Relaxed structures from a DFT study of an adlayer of atomic F on Mo/Si-terminated tetragonal MoSi2(110)

They can include metastable forms and reference structures, such as a clean host or a free molecule. Learned potentials proposed many of the starting structures, and made any amorphous part.

A slab (F17Mo28Si56), relaxed in rev-vdW-DF2 with the first 42 atoms held:
101
Lattice="12.0174 0 0 -6.0044 10.4182 0 0 0 22.5" pbc="T T F"
Si 10.746 0.245 6
Mo 8.155 0.744 6
Si 5.564 1.243 6
Si 3.021 1.733 6
Mo 0.43 2.232 6
Si 9.857 2.732 6
Si 7.314 3.222 6
Mo 4.723 3.721 6
Si 2.132 4.22 6
Si -0.411 4.71 6
Mo -3.002 5.209 6
Si 6.424 5.708 6
Si 3.881 6.198 6
Mo 1.29 6.697 6
Si -1.301 7.197 6
Si -3.844 7.686 6
Mo 5.583 8.186 6
Si 2.992 8.685 6
Si 0.449 9.175 6
Mo -2.142 9.674 6
Si -4.733 10.173 6
Mo 0 0 8.274
Si 9.426 0.499 8.274
Si 6.884 0.989 8.274
Mo 4.293 1.488 8.274
Si 1.702 1.988 8.274
Si -0.841 2.477 8.274
Mo 8.585 2.977 8.274
Si 5.994 3.476 8.274
Si 3.451 3.966 8.274
Mo 0.86 4.465 8.274
Si -1.731 4.964 8.274
Si 7.744 5.454 8.274
Mo 5.153 5.953 8.274
Si 2.562 6.452 8.274
Si 0.019 6.942 8.274
Mo -2.572 7.441 8.274
Si 6.854 7.941 8.274
Si 4.312 8.431 8.274
Mo 1.721 8.93 8.274
Si -0.871 9.429 8.274
Si -3.413 9.919 8.274
Si 10.746 0.252 10.52
Si 5.543 1.244 10.545
Mo 0.429 2.224 10.47
Si 9.876 2.757 10.528
Mo 4.708 3.716 10.473
Si 2.135 4.203 10.548
Si -0.363 4.701 10.541
Si 6.378 5.723 10.543
Si 3.866 6.179 10.544
Mo 1.291 6.705 10.497
Mo 5.556 8.193 10.464
Mo -2.14 9.661 10.535
Si -4.747 10.143 10.525
Mo 8.165 0.745 10.621
Si 2.998 1.732 10.568
Si 7.291 3.26 10.647
Mo -2.989 5.211 10.562
Si -1.283 7.205 10.58
Si -3.876 7.687 10.575
Si 2.991 8.667 10.588
Si 0.477 9.18 10.561
Mo 4.304 1.419 12.666
Si 6.792 1.444 12.717
Si -0.745 2.425 12.728
Si 3.504 3.878 12.711
Mo 0.897 4.425 12.742
Si -1.514 5.213 12.689
Si 7.621 5.483 12.678
Mo 5.118 5.98 12.72
Mo -2.637 7.479 12.71
Si -0.814 9.235 12.695
Si -3.522 10.02 12.727
Mo 6 10.409 12.721
Si 9.542 0.415 12.812
Mo 8.665 3.08 12.813
Si 2.527 6.405 12.778
Si 4.333 8.368 12.857
Mo 1.756 8.864 12.866
Si 6.817 7.974 13.146
Si 1.828 1.941 13.164
Si -0.127 6.999 13.452
F 7.167 0.359 13.992
F -2.134 4.415 14.098
F -1.079 10.184 14.112
F 9.282 1.382 14.235
F 4.157 3.144 14.195
F 8.367 6.107 14.161
F -3.107 9.153 14.183
F -0.222 3.064 14.261
Si 6.736 3.428 14.308
F 2.039 5.71 14.316
F 4.409 7.553 14.381
F 5.827 4.803 14.608
F 11.903 0.044 14.67
F 1.974 1.891 14.788
F 6.84 7.891 14.77
F 1.994 8.572 14.76
F -0.263 6.912 15.061
F 6.511 2.686 15.696

A slab (F19Mo28Si56), relaxed in rev-vdW-DF2 with the first 42 atoms held:
103
Lattice="12.0174 0 0 -6.0044 10.4182 0 0 0 22.5" pbc="T T F"
Si 10.746 0.245 6
Mo 8.155 0.744 6
Si 5.564 1.243 6
Si 3.021 1.733 6
Mo 0.43 2.232 6
Si 9.857 2.732 6
Si 7.314 3.222 6
Mo 4.723 3.721 6
Si 2.132 4.22 6
Si -0.411 4.71 6
Mo -3.002 5.209 6
Si 6.424 5.708 6
Si 3.881 6.198 6
Mo 1.29 6.697 6
Si -1.301 7.197 6
Si -3.844 7.686 6
Mo 5.583 8.186 6
Si 2.992 8.685 6
Si 0.449 9.175 6
Mo -2.142 9.674 6
Si -4.733 10.173 6
Mo 0 0 8.274
Si 9.426 0.499 8.274
Si 6.884 0.989 8.274
Mo 4.293 1.488 8.274
Si 1.702 1.988 8.274
Si -0.841 2.477 8.274
Mo 8.585 2.977 8.274
Si 5.994 3.476 8.274
Si 3.451 3.966 8.274
Mo 0.86 4.465 8.274
Si -1.731 4.964 8.274
Si 7.744 5.454 8.274
Mo 5.153 5.953 8.274
Si 2.562 6.452 8.274
Si 0.019 6.942 8.274
Mo -2.572 7.441 8.274
Si 6.854 7.941 8.274
Si 4.312 8.431 8.274
Mo 1.721 8.93 8.274
Si -0.871 9.429 8.274
Si -3.413 9.919 8.274
Mo 0.439 2.232 10.441
Mo 5.585 8.198 10.427
Si 10.741 0.258 10.506
Si 2.15 4.211 10.513
Si 6.432 5.734 10.525
Mo 1.294 6.67 10.549
Si -1.331 7.186 10.509
Si 0.459 9.165 10.527
Mo -2.161 9.701 10.545
Si -4.755 10.177 10.498
Mo 8.134 0.76 10.583
Si 5.517 1.248 10.59
Si 2.994 1.743 10.592
Si 9.89 2.718 10.614
Si 7.316 3.226 10.6
Mo 4.729 3.709 10.555
Si -0.425 4.667 10.567
Mo 9.023 5.189 10.552
Si 3.899 6.236 10.564
Si -3.885 7.678 10.587
Si 3.017 8.662 10.596
Mo -0.025 0.051 12.692
Si 9.512 0.254 12.688
Si 3.452 4.094 12.744
Mo 0.947 4.466 12.739
Si 7.701 5.398 12.729
Mo 5.248 6.011 12.735
Si -0.088 6.874 12.666
Mo -2.557 7.425 12.675
Mo 1.64 8.908 12.689
Si -0.879 9.396 12.743
Si -3.639 9.765 12.697
Si 6.793 1.142 12.802
Mo 8.629 2.969 12.81
Si 1.641 1.993 12.872
Si 2.783 6.585 12.935
Mo 4.317 1.419 13.008
Si -1.552 4.893 13.052
Si -0.786 2.518 13.226
Si 6.741 8.03 13.218
Si 6.108 3.504 13.253
Si 4.308 8.472 13.423
F 9.215 1.077 14.127
F 0.586 7.434 14.137
F 7.119 0.114 14.166
F 8.364 6.056 14.154
F -1.463 8.73 14.23
F -3.15 10.292 14.191
F 3.74 3.536 14.277
F 1.879 2.024 14.484
F 0.006 0.112 14.621
F 1.071 4.544 14.61
F -1.479 5.216 14.641
F 2.696 6.433 14.552
F 8.664 3.473 14.662
F 5.323 5.915 14.661
F 4.876 1.203 14.796
F -0.797 2.566 14.829
F 7.051 8.068 14.807
F 6.152 3.479 14.852
F 4.127 8.62 15.012

A slab (F19Mo28Si56), relaxed in rev-vdW-DF2 with the first 42 atoms held:
103
Lattice="12.0174 0 0 -6.0044 10.4182 0 0 0 22.5" pbc="T T F"
Si 10.746 0.245 6
Mo 8.155 0.744 6
Si 5.564 1.243 6
Si 3.021 1.733 6
Mo 0.43 2.232 6
Si 9.857 2.732 6
Si 7.314 3.222 6
Mo 4.723 3.721 6
Si 2.132 4.22 6
Si -0.411 4.71 6
Mo -3.002 5.209 6
Si 6.424 5.708 6
Si 3.881 6.198 6
Mo 1.29 6.697 6
Si -1.301 7.197 6
Si -3.844 7.686 6
Mo 5.583 8.186 6
Si 2.992 8.685 6
Si 0.449 9.175 6
Mo -2.142 9.674 6
Si -4.733 10.173 6
Mo 0 0 8.274
Si 9.426 0.499 8.274
Si 6.884 0.989 8.274
Mo 4.293 1.488 8.274
Si 1.702 1.988 8.274
Si -0.841 2.477 8.274
Mo 8.585 2.977 8.274
Si 5.994 3.476 8.274
Si 3.451 3.966 8.274
Mo 0.86 4.465 8.274
Si -1.731 4.964 8.274
Si 7.744 5.454 8.274
Mo 5.153 5.953 8.274
Si 2.562 6.452 8.274
Si 0.019 6.942 8.274
Mo -2.572 7.441 8.274
Si 6.854 7.941 8.274
Si 4.312 8.431 8.274
Mo 1.721 8.93 8.274
Si -0.871 9.429 8.274
Si -3.413 9.919 8.274
Si 3.045 1.704 10.514
Mo 4.717 3.7 10.494
Si 2.181 4.265 10.526
Mo 9.002 5.186 10.486
Si 6.433 5.717 10.533
Si 3.928 6.207 10.519
Mo 1.301 6.705 10.536
Si -1.335 7.17 10.52
Mo 5.584 8.209 10.464
Si 0.451 9.17 10.518
Si -4.778 10.191 10.543
Si 10.774 0.266 10.568
Mo 8.154 0.773 10.587
Si 5.54 1.249 10.605
Mo 0.431 2.216 10.566
Si 9.84 2.732 10.558
Si 7.288 3.241 10.611
Si -0.41 4.759 10.57
Si -3.891 7.628 10.57
Si 3.016 8.665 10.568
Mo -2.171 9.69 10.553
Si 9.499 0.069 12.638
Si 1.891 2.237 12.601
Si -3.725 9.537 12.626
Si -0.863 2.932 12.658
Mo 0.994 4.545 12.743
Si 7.707 5.377 12.736
Mo 5.206 5.962 12.727
Si 2.776 6.612 12.69
Si -0.088 6.863 12.715
Mo -2.571 7.356 12.689
Mo 1.617 8.901 12.675
Si -0.894 9.375 12.736
Si 6.838 1.198 12.816
Mo 8.624 3.032 12.8
Si 3.573 4.025 12.873
Mo 11.983 0.018 13.038
Mo 4.332 1.407 12.992
Si 6.085 3.497 13.339
Si 6.693 7.937 13.333
Si -1.503 5.08 13.465
Si 4.256 8.37 13.472
F 9.277 0.984 14.001
F -0.742 2.063 14.044
F -3.17 10.269 14.011
F 1.497 1.622 14.066
F 7.118 0.136 14.153
F 2.265 5.975 14.161
F 8.354 6.007 14.217
F 0.601 7.55 14.158
F -1.488 8.73 14.226
F 3.621 3.405 14.425
F 0.885 3.989 14.605
F 8.679 3.357 14.699
F 5.122 5.858 14.69
F 4.831 1.094 14.787
F 6.148 3.451 14.936
F 7.023 7.96 14.914
F 5.874 10.259 14.903
F -1.414 5.174 15.057
F 3.965 8.389 15.053

A slab (F19Mo28Si56), relaxed in rev-vdW-DF2 with the first 42 atoms held:
103
Lattice="12.0174 0 0 -6.0044 10.4182 0 0 0 22.5" pbc="T T F"
Si 10.746 0.245 6
Mo 8.155 0.744 6
Si 5.564 1.243 6
Si 3.021 1.733 6
Mo 0.43 2.232 6
Si 9.857 2.732 6
Si 7.314 3.222 6
Mo 4.723 3.721 6
Si 2.132 4.22 6
Si -0.411 4.71 6
Mo -3.002 5.209 6
Si 6.424 5.708 6
Si 3.881 6.198 6
Mo 1.29 6.697 6
Si -1.301 7.197 6
Si -3.844 7.686 6
Mo 5.583 8.186 6
Si 2.992 8.685 6
Si 0.449 9.175 6
Mo -2.142 9.674 6
Si -4.733 10.173 6
Mo 0 0 8.274
Si 9.426 0.499 8.274
Si 6.884 0.989 8.274
Mo 4.293 1.488 8.274
Si 1.702 1.988 8.274
Si -0.841 2.477 8.274
Mo 8.585 2.977 8.274
Si 5.994 3.476 8.274
Si 3.451 3.966 8.274
Mo 0.86 4.465 8.274
Si -1.731 4.964 8.274
Si 7.744 5.454 8.274
Mo 5.153 5.953 8.274
Si 2.562 6.452 8.274
Si 0.019 6.942 8.274
Mo -2.572 7.441 8.274
Si 6.854 7.941 8.274
Si 4.312 8.431 8.274
Mo 1.721 8.93 8.274
Si -0.871 9.429 8.274
Si -3.413 9.919 8.274
Mo -2.992 5.22 10.447
Mo -2.143 9.669 10.444
Mo 8.154 0.765 10.516
Si 5.559 1.25 10.524
Si 3.04 1.721 10.516
Si 9.869 2.759 10.54
Mo 4.713 3.72 10.506
Si 2.117 4.214 10.534
Si -1.298 7.184 10.527
Si 0.443 9.176 10.534
Si 10.717 0.258 10.557
Mo 0.432 2.235 10.567
Si 7.305 3.271 10.56
Si -0.429 4.705 10.633
Si 6.47 5.678 10.591
Si 3.869 6.19 10.555
Mo 1.29 6.68 10.555
Si -3.844 7.674 10.554
Mo 5.567 8.165 10.627
Si 2.96 8.694 10.572
Si -4.712 10.138 10.565
Si 6.873 1.153 12.704
Mo 4.306 1.498 12.684
Si 1.791 1.71 12.667
Mo 8.612 3.014 12.703
Si 3.447 4.012 12.704
Mo 5.163 5.904 12.741
Mo -2.52 7.484 12.725
Mo 1.609 8.975 12.706
Si -0.971 9.476 12.709
Mo 5.995 10.385 12.734
Si -0.065 6.801 12.773
Si 7.005 7.864 12.838
Si -0.959 2.536 12.877
Mo 0.912 4.439 12.877
Si 4.108 8.468 12.861
Si 9.49 0.499 13.008
Si 2.665 6.462 12.99
Si 6.145 3.471 13.129
Si 7.766 5.457 13.241
Si -1.774 5.018 13.29
Si -3.508 9.851 13.277
F 7.149 0.255 14.147
F 1.528 2.417 14.137
F 3.761 3.221 14.183
F 0.483 7.622 14.182
F -1.188 10.345 14.229
F 6.727 7.935 14.44
F -0.792 2.54 14.486
F 4.375 8.434 14.459
F 0.034 0.142 14.599
F 9.454 0.435 14.62
F 8.623 2.905 14.617
F 5.074 5.719 14.622
F 2.605 6.551 14.602
F 6.081 3.238 14.728
F 0.905 4.792 14.72
F -2.354 7.588 14.653
F 7.723 5.504 14.847
F -1.648 5.034 14.885
F -3.509 10.044 14.867

A slab (F19Mo28Si56), relaxed in rev-vdW-DF2 with the first 42 atoms held:
103
Lattice="12.0174 0 0 -6.0044 10.4182 0 0 0 22.5" pbc="T T F"
Si 10.746 0.245 6
Mo 8.155 0.744 6
Si 5.564 1.243 6
Si 3.021 1.733 6
Mo 0.43 2.232 6
Si 9.857 2.732 6
Si 7.314 3.222 6
Mo 4.723 3.721 6
Si 2.132 4.22 6
Si -0.411 4.71 6
Mo -3.002 5.209 6
Si 6.424 5.708 6
Si 3.881 6.198 6
Mo 1.29 6.697 6
Si -1.301 7.197 6
Si -3.844 7.686 6
Mo 5.583 8.186 6
Si 2.992 8.685 6
Si 0.449 9.175 6
Mo -2.142 9.674 6
Si -4.733 10.173 6
Mo 0 0 8.274
Si 9.426 0.499 8.274
Si 6.884 0.989 8.274
Mo 4.293 1.488 8.274
Si 1.702 1.988 8.274
Si -0.841 2.477 8.274
Mo 8.585 2.977 8.274
Si 5.994 3.476 8.274
Si 3.451 3.966 8.274
Mo 0.86 4.465 8.274
Si -1.731 4.964 8.274
Si 7.744 5.454 8.274
Mo 5.153 5.953 8.274
Si 2.562 6.452 8.274
Si 0.019 6.942 8.274
Mo -2.572 7.441 8.274
Si 6.854 7.941 8.274
Si 4.312 8.431 8.274
Mo 1.721 8.93 8.274
Si -0.871 9.429 8.274
Si -3.413 9.919 8.274
Mo 5.575 8.183 10.443
Si 10.772 0.265 10.513
Si 5.554 1.224 10.515
Mo 0.432 2.245 10.459
Si 2.115 4.244 10.534
Si 3.906 6.167 10.519
Mo 1.285 6.682 10.549
Si -1.329 7.2 10.544
Si 0.444 9.177 10.543
Mo -2.165 9.67 10.518
Si -4.755 10.166 10.524
Mo 8.159 0.77 10.558
Si 2.974 1.703 10.553
Si 9.896 2.727 10.618
Si 7.321 3.219 10.594
Mo 4.731 3.72 10.563
Si -0.418 4.691 10.591
Mo 9.013 5.197 10.571
Si 6.424 5.736 10.551
Si -3.88 7.691 10.602
Si 3.023 8.714 10.553
Si 3.226 3.587 12.604
Si 2.873 6.873 12.559
Mo -0.01 0.021 12.737
Si 9.537 0.308 12.665
Si 6.775 1.065 12.745
Mo 4.303 1.393 12.726
Si 7.654 5.346 12.726
Mo -2.603 7.454 12.711
Mo 1.67 8.974 12.679
Si -3.537 9.966 12.716
Mo 8.631 2.97 12.841
Mo 0.911 4.519 12.838
Mo 5.199 5.922 12.825
Si -0.097 6.932 12.78
Si -0.847 9.349 12.864
Si -1.599 4.962 13.008
Si 6.634 7.972 13.042
Si -0.675 2.546 13.055
Si 6.125 3.462 13.141
Si 1.722 1.847 13.444
Si 4.272 8.556 13.549
F 2.407 5.999 13.885
F 3.824 4.204 14.018
F 9.254 1.145 14.096
F 8.297 6.074 14.123
F 7.193 0.205 14.169
F 0.712 7.521 14.181
F -3.141 9.18 14.169
F -0.852 9.333 14.498
F 4.342 1.351 14.623
F -1.552 5.205 14.615
F 11.973 0.047 14.68
F -0.851 2.539 14.667
F 6.028 3.339 14.74
F 8.589 3.469 14.683
F 0.898 4.363 14.723
F 5.395 5.98 14.714
F 6.84 7.992 14.658
F 1.854 1.887 15.028
F 4.006 8.553 15.125

A slab (F21Mo28Si56), relaxed in rev-vdW-DF2 with the first 42 atoms held:
105
Lattice="12.0174 0 0 -6.0044 10.4182 0 0 0 22.5" pbc="T T F"
Si 10.746 0.245 6
Mo 8.155 0.744 6
Si 5.564 1.243 6
Si 3.021 1.733 6
Mo 0.43 2.232 6
Si 9.857 2.732 6
Si 7.314 3.222 6
Mo 4.723 3.721 6
Si 2.132 4.22 6
Si -0.411 4.71 6
Mo -3.002 5.209 6
Si 6.424 5.708 6
Si 3.881 6.198 6
Mo 1.29 6.697 6
Si -1.301 7.197 6
Si -3.844 7.686 6
Mo 5.583 8.186 6
Si 2.992 8.685 6
Si 0.449 9.175 6
Mo -2.142 9.674 6
Si -4.733 10.173 6
Mo 0 0 8.274
Si 9.426 0.499 8.274
Si 6.884 0.989 8.274
Mo 4.293 1.488 8.274
Si 1.702 1.988 8.274
Si -0.841 2.477 8.274
Mo 8.585 2.977 8.274
Si 5.994 3.476 8.274
Si 3.451 3.966 8.274
Mo 0.86 4.465 8.274
Si -1.731 4.964 8.274
Si 7.744 5.454 8.274
Mo 5.153 5.953 8.274
Si 2.562 6.452 8.274
Si 0.019 6.942 8.274
Mo -2.572 7.441 8.274
Si 6.854 7.941 8.274
Si 4.312 8.431 8.274
Mo 1.721 8.93 8.274
Si -0.871 9.429 8.274
Si -3.413 9.919 8.274
Si 10.726 0.25 10.533
Si 5.586 1.241 10.533
Si 3.001 1.738 10.533
Si 9.878 2.729 10.533
Si 7.294 3.227 10.533
Si 2.153 4.217 10.533
Si -0.431 4.715 10.533
Si 6.446 5.706 10.533
Si 3.862 6.203 10.533
Si -1.279 7.194 10.533
Si -3.864 7.691 10.533
Si 3.014 8.682 10.533
Si 0.429 9.18 10.533
Si -4.711 10.171 10.533
Mo 8.156 0.745 10.554
Mo 0.431 2.234 10.554
Mo 4.724 3.722 10.554
Mo -3.001 5.21 10.554
Mo 1.291 6.698 10.554
Mo 5.584 8.187 10.554
Mo -2.141 9.675 10.554
Mo 0.002 0.002 12.692
Mo 4.294 1.49 12.692
Mo 8.587 2.978 12.692
Mo 0.862 4.466 12.692
Mo 5.155 5.955 12.692
Mo -2.57 7.443 12.692
Mo 1.722 8.932 12.692
Si 9.531 0.484 12.898
Si 6.782 1.009 12.898
Si 1.806 1.972 12.898
Si -0.942 2.498 12.898
Si 6.099 3.46 12.898
Si 3.35 3.986 12.899
Si -1.627 4.949 12.898
Si 7.643 5.474 12.899
Si 2.666 6.436 12.897
Si -0.082 6.963 12.898
Si 6.959 7.925 12.898
Si 4.211 8.451 12.898
Si -0.766 9.413 12.899
Si -3.514 9.94 12.898
F 9.375 0.514 14.499
F 6.942 0.984 14.498
F 1.65 2.002 14.499
F -0.783 2.472 14.498
F 5.942 3.49 14.498
F 3.509 3.96 14.499
F -1.783 4.979 14.499
F 7.803 5.449 14.499
F 2.511 6.467 14.498
F 0.076 6.937 14.498
F 6.803 7.955 14.498
F 4.37 8.425 14.498
F -0.922 9.444 14.499
F -3.356 9.914 14.498
F 0.003 0.006 14.557
F 4.296 1.494 14.556
F 8.589 2.983 14.557
F 0.864 4.471 14.557
F 5.156 5.96 14.557
F -2.569 7.446 14.557
F 1.724 8.936 14.557

A slab (F21Mo28Si56), relaxed in rev-vdW-DF2 with the first 42 atoms held:
105
Lattice="12.0174 0 0 -6.0044 10.4182 0 0 0 22.5" pbc="T T F"
Si 10.746 0.245 6
Mo 8.155 0.744 6
Si 5.564 1.243 6
Si 3.021 1.733 6
Mo 0.43 2.232 6
Si 9.857 2.732 6
Si 7.314 3.222 6
Mo 4.723 3.721 6
Si 2.132 4.22 6
Si -0.411 4.71 6
Mo -3.002 5.209 6
Si 6.424 5.708 6
Si 3.881 6.198 6
Mo 1.29 6.697 6
Si -1.301 7.197 6
Si -3.844 7.686 6
Mo 5.583 8.186 6
Si 2.992 8.685 6
Si 0.449 9.175 6
Mo -2.142 9.674 6
Si -4.733 10.173 6
Mo 0 0 8.274
Si 9.426 0.499 8.274
Si 6.884 0.989 8.274
Mo 4.293 1.488 8.274
Si 1.702 1.988 8.274
Si -0.841 2.477 8.274
Mo 8.585 2.977 8.274
Si 5.994 3.476 8.274
Si 3.451 3.966 8.274
Mo 0.86 4.465 8.274
Si -1.731 4.964 8.274
Si 7.744 5.454 8.274
Mo 5.153 5.953 8.274
Si 2.562 6.452 8.274
Si 0.019 6.942 8.274
Mo -2.572 7.441 8.274
Si 6.854 7.941 8.274
Si 4.312 8.431 8.274
Mo 1.721 8.93 8.274
Si -0.871 9.429 8.274
Si -3.413 9.919 8.274
Mo -2.995 5.225 10.423
Si 10.745 0.264 10.517
Si 3.039 1.736 10.539
Mo 4.703 3.703 10.473
Si 2.141 4.22 10.525
Si -1.285 7.2 10.513
Si -3.837 7.679 10.509
Mo 5.587 8.193 10.546
Mo -2.151 9.673 10.458
Mo 8.133 0.73 10.56
Si 5.525 1.216 10.564
Mo 0.421 2.231 10.566
Si 9.853 2.759 10.558
Si 7.279 3.273 10.635
Si -0.422 4.714 10.607
Si 6.432 5.69 10.551
Si 3.89 6.199 10.572
Mo 1.295 6.725 10.551
Si 2.951 8.694 10.558
Si -4.716 10.145 10.587
Si 0.401 9.188 10.685
Si 1.74 1.669 12.64
Si 3.548 4.179 12.639
Si 9.466 0.462 12.715
Si 6.703 1.509 12.71
Si 7.897 5.364 12.672
Si -0.108 6.737 12.728
Mo -2.573 7.378 12.707
Si 7.03 8.052 12.733
Si 4.231 8.258 12.705
Mo 8.582 3.057 12.756
Mo 0.969 4.466 12.772
Mo 5.288 5.955 12.784
Mo 5.976 10.387 12.79
Si -0.943 2.755 12.881
Mo 1.829 8.915 12.92
Mo 4.227 1.428 12.96
Si -1.04 9.406 12.981
Si 2.702 6.447 13.163
Si -3.409 9.816 13.419
Si -1.771 5.003 13.494
F 6.957 0.346 13.914
F 1.604 2.538 14.046
F 3.898 3.357 14.045
F 4.79 8.933 14.14
F 9.125 1.255 14.167
F 0.572 7.321 14.154
F 6.519 7.368 14.188
F 5.602 4.994 14.383
F -0.818 2.578 14.49
F 0.206 0.415 14.623
F 1.005 4.873 14.645
F -2.66 7.377 14.648
F -0.761 9.245 14.572
F 3.093 6.387 14.736
F 2.378 8.984 14.736
F 4.426 1.188 14.805
F -3.523 9.809 15.008
F -1.548 5.088 15.073
Si 7.87 3.657 15.287
F 6.537 2.858 15.633
F 7.748 5.158 15.795
F 8.995 2.977 16.174

A slab (F21Mo28Si56), relaxed in rev-vdW-DF2 with the first 42 atoms held:
105
Lattice="12.0174 0 0 -6.0044 10.4182 0 0 0 22.5" pbc="T T F"
Si 10.746 0.245 6
Mo 8.155 0.744 6
Si 5.564 1.243 6
Si 3.021 1.733 6
Mo 0.43 2.232 6
Si 9.857 2.732 6
Si 7.314 3.222 6
Mo 4.723 3.721 6
Si 2.132 4.22 6
Si -0.411 4.71 6
Mo -3.002 5.209 6
Si 6.424 5.708 6
Si 3.881 6.198 6
Mo 1.29 6.697 6
Si -1.301 7.197 6
Si -3.844 7.686 6
Mo 5.583 8.186 6
Si 2.992 8.685 6
Si 0.449 9.175 6
Mo -2.142 9.674 6
Si -4.733 10.173 6
Mo 0 0 8.274
Si 9.426 0.499 8.274
Si 6.884 0.989 8.274
Mo 4.293 1.488 8.274
Si 1.702 1.988 8.274
Si -0.841 2.477 8.274
Mo 8.585 2.977 8.274
Si 5.994 3.476 8.274
Si 3.451 3.966 8.274
Mo 0.86 4.465 8.274
Si -1.731 4.964 8.274
Si 7.744 5.454 8.274
Mo 5.153 5.953 8.274
Si 2.562 6.452 8.274
Si 0.019 6.942 8.274
Mo -2.572 7.441 8.274
Si 6.854 7.941 8.274
Si 4.312 8.431 8.274
Mo 1.721 8.93 8.274
Si -0.871 9.429 8.274
Si -3.413 9.919 8.274
Mo 0.423 2.229 10.433
Mo 5.594 8.194 10.438
Si 10.749 0.246 10.505
Si 5.571 1.247 10.511
Si 2.976 1.753 10.548
Si 2.153 4.203 10.515
Si -0.443 4.674 10.523
Si 6.441 5.731 10.505
Si 3.873 6.245 10.548
Mo -2.157 9.657 10.548
Si -4.728 10.189 10.503
Mo 8.151 0.727 10.584
Si 9.885 2.708 10.625
Si 7.337 3.208 10.581
Mo 4.738 3.747 10.584
Mo -2.998 5.214 10.559
Mo 1.28 6.702 10.565
Si -1.349 7.205 10.562
Si -3.868 7.693 10.584
Si 3 8.661 10.635
Si 0.436 9.166 10.562
Mo 0.882 4.469 12.644
Mo 0.011 0.005 12.68
Si 9.528 0.247 12.724
Mo 4.308 1.496 12.654
Si 7.678 5.323 12.73
Mo 5.239 6.009 12.7
Si -0.092 6.856 12.733
Si 6.763 1.037 12.821
Si 3.327 3.96 12.82
Si 6.82 7.993 12.831
Si -3.515 10.057 12.775
Mo 8.636 2.928 12.886
Si 2.744 6.489 12.918
Mo 1.713 8.889 12.92
Si -0.836 9.422 12.863
Si -0.688 2.49 13.003
Si 6.101 3.476 12.997
Si -1.598 4.901 13.015
Mo -2.545 7.447 12.972
Si 1.778 1.987 13.297
Si 4.432 8.418 13.385
F 9.324 0.981 14.184
F 8.167 5.796 14.226
F 0.477 7.29 14.226
F -3.156 9.797 14.344
F 6.995 1.059 14.421
F 3.672 4.05 14.398
F 7.237 7.966 14.415
F 4.348 1.536 14.541
F 0.977 4.572 14.545
F 2.709 6.467 14.537
F -0.636 9.515 14.47
F 0.061 0.038 14.598
F -0.808 2.51 14.616
F 6.052 3.51 14.598
F -1.558 5.027 14.615
F 5.445 6.02 14.586
F 8.62 3.341 14.706
F 2.105 9.185 14.72
F -2.058 7.493 14.761
F 1.823 1.993 14.889
F 4.468 8.467 14.973

A slab (F21Mo28Si56), relaxed in rev-vdW-DF2 with the first 42 atoms held:
105
Lattice="12.0174 0 0 -6.0044 10.4182 0 0 0 22.5" pbc="T T F"
Si 10.746 0.245 6
Mo 8.155 0.744 6
Si 5.564 1.243 6
Si 3.021 1.733 6
Mo 0.43 2.232 6
Si 9.857 2.732 6
Si 7.314 3.222 6
Mo 4.723 3.721 6
Si 2.132 4.22 6
Si -0.411 4.71 6
Mo -3.002 5.209 6
Si 6.424 5.708 6
Si 3.881 6.198 6
Mo 1.29 6.697 6
Si -1.301 7.197 6
Si -3.844 7.686 6
Mo 5.583 8.186 6
Si 2.992 8.685 6
Si 0.449 9.175 6
Mo -2.142 9.674 6
Si -4.733 10.173 6
Mo 0 0 8.274
Si 9.426 0.499 8.274
Si 6.884 0.989 8.274
Mo 4.293 1.488 8.274
Si 1.702 1.988 8.274
Si -0.841 2.477 8.274
Mo 8.585 2.977 8.274
Si 5.994 3.476 8.274
Si 3.451 3.966 8.274
Mo 0.86 4.465 8.274
Si -1.731 4.964 8.274
Si 7.744 5.454 8.274
Mo 5.153 5.953 8.274
Si 2.562 6.452 8.274
Si 0.019 6.942 8.274
Mo -2.572 7.441 8.274
Si 6.854 7.941 8.274
Si 4.312 8.431 8.274
Mo 1.721 8.93 8.274
Si -0.871 9.429 8.274
Si -3.413 9.919 8.274
Mo 0.423 2.246 10.441
Mo 5.584 8.184 10.437
Si 10.749 0.239 10.51
Si 2.136 4.231 10.528
Si -0.403 4.708 10.522
Si 6.407 5.742 10.547
Si 3.898 6.18 10.52
Mo 1.286 6.683 10.537
Si 3.041 8.711 10.543
Si 0.443 9.18 10.515
Si -4.75 10.199 10.504
Mo 8.165 0.775 10.563
Si 5.544 1.238 10.56
Si 2.994 1.677 10.62
Si 9.879 2.724 10.571
Si 7.325 3.214 10.598
Mo 4.725 3.72 10.556
Mo 9.006 5.191 10.587
Si -1.314 7.19 10.584
Si -3.885 7.662 10.614
Mo -2.145 9.664 10.564
Si 3.181 3.523 12.621
Si 2.812 6.83 12.579
Mo 0.002 0.073 12.687
Si 7.591 5.284 12.717
Mo 1.697 8.995 12.679
Si -3.629 9.706 12.654
Si 9.556 0.414 12.759
Si 6.812 1.099 12.782
Si -0.785 2.501 12.781
Mo 0.835 4.479 12.768
Si -1.605 4.991 12.765
Mo 5.172 5.985 12.796
Si -0.802 9.293 12.802
Mo 4.329 1.415 12.922
Mo -2.6 7.43 12.887
Mo 8.634 2.971 13.023
Si -0.064 6.969 12.995
Si 6 3.461 13.101
Si 6.617 8.007 13.128
Si 1.46 2.007 13.546
Si 4.253 8.568 13.478
F 3.755 4.44 13.887
F 2.18 6.098 13.927
F -3.188 10.413 14.1
F 8.036 5.959 14.158
F 9.217 0.792 14.322
F -1.332 2.664 14.347
F -0.955 9.872 14.327
F 6.875 1.085 14.41
F -1.829 5.14 14.368
F -0.056 0.12 14.645
F -0.006 7.035 14.604
F 1.646 8.988 14.578
F 4.172 1.96 14.727
F 5.957 3.607 14.696
F 0.627 4.385 14.663
F 5.343 6.122 14.689
F -2.507 7.938 14.694
F 6.918 8.113 14.711
F 8.343 3.355 14.813
F 1.613 2.066 15.119
F 4.144 8.535 15.062
